Relaxed structures from a DFT study of a vacancy of N next to interstitial H in GaN (P63mc)

They can include metastable forms, forms that only their symmetry keeps from distorting, and reference structures, such as a clean host or a free molecule. Many lattices were held, and may come from another functional. Learned potentials proposed many of the starting structures, and made any amorphous part.

A supercell with the defect (36 Ga, 1 H and 35 N atoms), relaxed in r2SCAN:
72
Lattice="-7.9599 2.7574 5.1846 7.9599 -2.7574 5.1846 4.7759 8.2721 5.1846" pbc="T T T"
N -0.028 1.869 1.926
Ga 1.586 0.819 2.357
Ga -1.576 0.918 2.601
N 1.589 0.867 4.414
N 6.371 -1.835 4.545
N 4.781 0.91 4.537
N -3.185 3.679 4.534
N 0.007 3.675 4.535
N 3.188 3.677 4.537
N -1.61 0.918 4.553
Ga 0.015 1.816 5.122
Ga 3.164 1.814 5.119
Ga 4.796 -0.915 5.216
Ga -3.208 1.842 5.188
Ga 6.359 1.848 5.184
Ga -1.591 4.585 5.179
Ga 1.598 4.585 5.186
Ga 4.779 4.608 5.18
Ga 3.21 7.355 5.198
N -0.015 1.838 7.087
N 3.173 1.814 7.082
N 6.36 1.832 7.135
N 4.753 4.53 7.128
N 7.996 4.517 7.139
N -4.755 4.618 7.106
N -1.601 4.587 7.131
N 1.589 4.594 7.137
N 4.774 -0.938 7.165
N -3.235 1.815 7.153
N 3.236 7.335 7.161
N 0.01 7.355 7.175
Ga 1.58 0.929 7.736
Ga -1.59 0.921 7.777
Ga 4.769 0.912 7.764
Ga 7.963 0.922 7.768
Ga 3.16 3.633 7.759
Ga 9.587 3.634 7.795
Ga -3.202 3.671 7.77
Ga -0.007 3.673 7.758
Ga 6.369 3.658 7.785
Ga -4.771 6.427 7.774
Ga -1.59 6.423 7.791
Ga 1.601 6.43 7.794
H 6.381 6.375 7.788
Ga -0.02 9.206 7.818
Ga 4.709 6.301 7.87
Ga 8.041 6.288 7.878
N 1.588 1.021 9.648
N -0.01 3.708 9.71
N 3.194 3.702 9.713
N 6.376 3.679 9.743
N -1.594 6.441 9.738
N 1.589 6.45 9.74
N 9.57 3.673 9.752
N 4.749 6.429 9.788
N 7.996 6.416 9.795
N -3.134 9.23 9.785
N -0.055 9.234 9.789
Ga -0.009 1.876 10.345
Ga 3.192 1.867 10.342
Ga 1.59 4.603 10.36
Ga 4.78 4.585 10.404
Ga 7.973 4.573 10.412
Ga 6.373 7.346 10.357
Ga -0.011 7.371 10.374
Ga 3.169 7.362 10.405
Ga -1.598 10.293 10.522
N 1.604 4.579 12.312
N 6.371 7.359 12.309
N 4.788 4.607 12.351
N 3.196 7.348 12.355
Ga 4.806 6.449 13.001

A supercell with the defect (36 Ga, 1 H and 35 N atoms), relaxed in HSE06:
72
Lattice="-7.9599 2.7574 5.1846 7.9599 -2.7574 5.1846 4.7759 8.2721 5.1846" pbc="T T T"
N -0.029 1.871 1.926
Ga 1.586 0.832 2.361
Ga -1.576 0.919 2.6
N 1.589 0.868 4.42
N 6.372 -1.835 4.546
N 4.781 0.911 4.538
N -3.185 3.679 4.536
N 0.006 3.675 4.535
N 3.188 3.676 4.538
N -1.61 0.917 4.553
Ga 0.013 1.817 5.123
Ga 3.165 1.815 5.12
Ga 4.796 -0.915 5.215
Ga -3.208 1.842 5.188
Ga 6.36 1.848 5.184
Ga -1.591 4.586 5.179
Ga 1.598 4.585 5.185
Ga 4.779 4.608 5.18
Ga 3.211 7.355 5.197
N -0.014 1.838 7.089
N 3.174 1.814 7.085
N 6.36 1.835 7.136
N 4.751 4.532 7.129
N 7.996 4.52 7.14
N -4.753 4.621 7.107
N -1.601 4.587 7.132
N 1.589 4.594 7.138
N 4.776 -0.937 7.164
N -3.234 1.816 7.154
N 3.234 7.335 7.161
N 0.009 7.353 7.174
Ga 1.581 0.929 7.734
Ga -1.587 0.921 7.777
Ga 4.77 0.913 7.764
Ga 7.962 0.924 7.767
Ga 3.161 3.632 7.759
Ga 9.586 3.634 7.794
Ga -3.201 3.672 7.77
Ga -0.007 3.673 7.759
Ga 6.369 3.661 7.785
Ga -4.771 6.429 7.774
Ga -1.59 6.424 7.79
Ga 1.598 6.429 7.793
H 6.38 6.371 7.799
Ga -0.018 9.205 7.814
Ga 4.699 6.297 7.874
Ga 8.048 6.286 7.881
N 1.589 1.021 9.647
N -0.01 3.707 9.711
N 3.193 3.7 9.714
N 6.376 3.68 9.743
N -1.594 6.441 9.739
N 1.588 6.449 9.74
N 9.571 3.673 9.752
N 4.747 6.428 9.789
N 7.998 6.415 9.796
N -3.138 9.227 9.782
N -0.05 9.231 9.785
Ga -0.008 1.874 10.344
Ga 3.191 1.865 10.342
Ga 1.59 4.602 10.36
Ga 4.78 4.584 10.404
Ga 7.973 4.573 10.411
Ga 6.372 7.344 10.354
Ga -0.011 7.369 10.373
Ga 3.168 7.362 10.404
Ga -1.597 10.29 10.507
N 1.604 4.58 12.313
N 6.371 7.358 12.309
N 4.788 4.607 12.351
N 3.195 7.349 12.355
Ga 4.805 6.449 12.997

A supercell with the defect (36 Ga, 1 H and 35 N atoms), relaxed in PBEsol:
72
Lattice="-7.9599 2.7574 5.1846 7.9599 -2.7574 5.1846 4.7759 8.2721 5.1846" pbc="T T T"
N -0.029 1.869 1.927
Ga 1.584 0.82 2.364
Ga -1.577 0.919 2.601
N 1.589 0.869 4.418
N 6.371 -1.834 4.545
N 4.781 0.911 4.538
N -3.185 3.68 4.535
N 0.006 3.675 4.535
N 3.188 3.676 4.537
N -1.61 0.917 4.553
Ga 0.014 1.817 5.123
Ga 3.164 1.815 5.12
Ga 4.796 -0.914 5.217
Ga -3.208 1.842 5.188
Ga 6.359 1.849 5.184
Ga -1.591 4.586 5.179
Ga 1.597 4.584 5.185
Ga 4.778 4.607 5.18
Ga 3.21 7.355 5.197
N -0.014 1.838 7.088
N 3.173 1.814 7.084
N 6.359 1.835 7.135
N 4.752 4.531 7.128
N 7.998 4.516 7.138
N -4.755 4.616 7.108
N -1.601 4.587 7.132
N 1.589 4.593 7.137
N 4.774 -0.937 7.165
N -3.231 1.817 7.151
N 3.232 7.337 7.158
N 0.01 7.355 7.174
Ga 1.581 0.929 7.737
Ga -1.588 0.92 7.778
Ga 4.77 0.913 7.765
Ga 7.962 0.923 7.768
Ga 3.161 3.632 7.761
Ga 9.588 3.633 7.795
Ga -3.2 3.671 7.771
Ga -0.007 3.672 7.76
Ga 6.369 3.661 7.785
Ga -4.77 6.426 7.774
Ga -1.59 6.424 7.79
Ga 1.599 6.429 7.794
H 6.383 6.376 7.779
Ga -0.02 9.206 7.817
Ga 4.702 6.304 7.868
Ga 8.049 6.289 7.877
N 1.588 1.02 9.65
N -0.01 3.707 9.711
N 3.194 3.7 9.714
N 6.376 3.68 9.742
N -1.594 6.442 9.738
N 1.589 6.449 9.74
N 9.57 3.672 9.751
N 4.749 6.43 9.786
N 7.997 6.416 9.794
N -3.136 9.228 9.783
N -0.053 9.232 9.788
Ga -0.009 1.874 10.347
Ga 3.191 1.864 10.345
Ga 1.59 4.601 10.36
Ga 4.78 4.584 10.403
Ga 7.972 4.573 10.411
Ga 6.373 7.345 10.356
Ga -0.01 7.369 10.374
Ga 3.169 7.362 10.405
Ga -1.599 10.289 10.519
N 1.605 4.578 12.312
N 4.789 4.607 12.35
N 6.371 7.359 12.309
N 3.196 7.347 12.355
Ga 4.807 6.448 12.999

A supercell with the defect (36 Ga, 1 H and 35 N atoms), relaxed in RPBE:
72
Lattice="-7.9599 2.7574 5.1846 7.9599 -2.7574 5.1846 4.7759 8.2721 5.1846" pbc="T T T"
N -0.025 1.864 1.929
Ga 1.583 0.795 2.358
Ga -1.577 0.92 2.602
N 1.588 0.863 4.408
N 6.37 -1.833 4.544
N 4.781 0.911 4.538
N -3.186 3.681 4.534
N 0.007 3.674 4.535
N 3.188 3.676 4.537
N -1.612 0.918 4.554
Ga 0.016 1.814 5.119
Ga 3.161 1.813 5.116
Ga 4.795 -0.914 5.218
Ga -3.209 1.844 5.186
Ga 6.359 1.849 5.185
Ga -1.591 4.586 5.178
Ga 1.598 4.585 5.186
Ga 4.778 4.607 5.179
Ga 3.21 7.357 5.195
N -3.234 1.82 7.149
N -0.014 1.837 7.086
N 3.171 1.813 7.081
N 6.361 1.833 7.136
N 4.754 4.533 7.127
N 7.998 4.519 7.137
N -4.761 4.611 7.111
N -1.601 4.587 7.13
N 1.59 4.595 7.137
N 4.772 -0.938 7.167
N 3.235 7.34 7.157
N 0.011 7.358 7.176
Ga 1.579 0.926 7.74
Ga -1.59 0.922 7.776
Ga 4.768 0.914 7.763
Ga 7.965 0.92 7.768
Ga 3.161 3.633 7.76
Ga 9.588 3.634 7.796
Ga -3.201 3.673 7.771
Ga -0.006 3.672 7.758
Ga 6.37 3.662 7.785
Ga -4.773 6.423 7.773
Ga -1.589 6.423 7.789
Ga 1.603 6.431 7.793
H 6.384 6.368 7.78
Ga -0.023 9.208 7.824
Ga 4.713 6.313 7.86
Ga 8.041 6.297 7.87
N 1.588 1.013 9.654
N -0.01 3.707 9.71
N 3.194 3.7 9.714
N 6.377 3.681 9.743
N -1.593 6.441 9.737
N 1.589 6.451 9.739
N 9.571 3.674 9.752
N 4.75 6.432 9.783
N 7.996 6.419 9.792
N -3.131 9.23 9.79
N -0.061 9.235 9.796
Ga -0.009 1.873 10.348
Ga 3.19 1.864 10.346
Ga 1.59 4.603 10.359
Ga 4.781 4.586 10.402
Ga 7.973 4.575 10.411
Ga 6.373 7.345 10.356
Ga -0.01 7.371 10.373
Ga 3.17 7.362 10.406
Ga -1.601 10.287 10.546
N 1.604 4.579 12.311
N 6.371 7.358 12.309
N 4.787 4.607 12.352
N 3.198 7.348 12.357
Ga 4.808 6.449 13.005
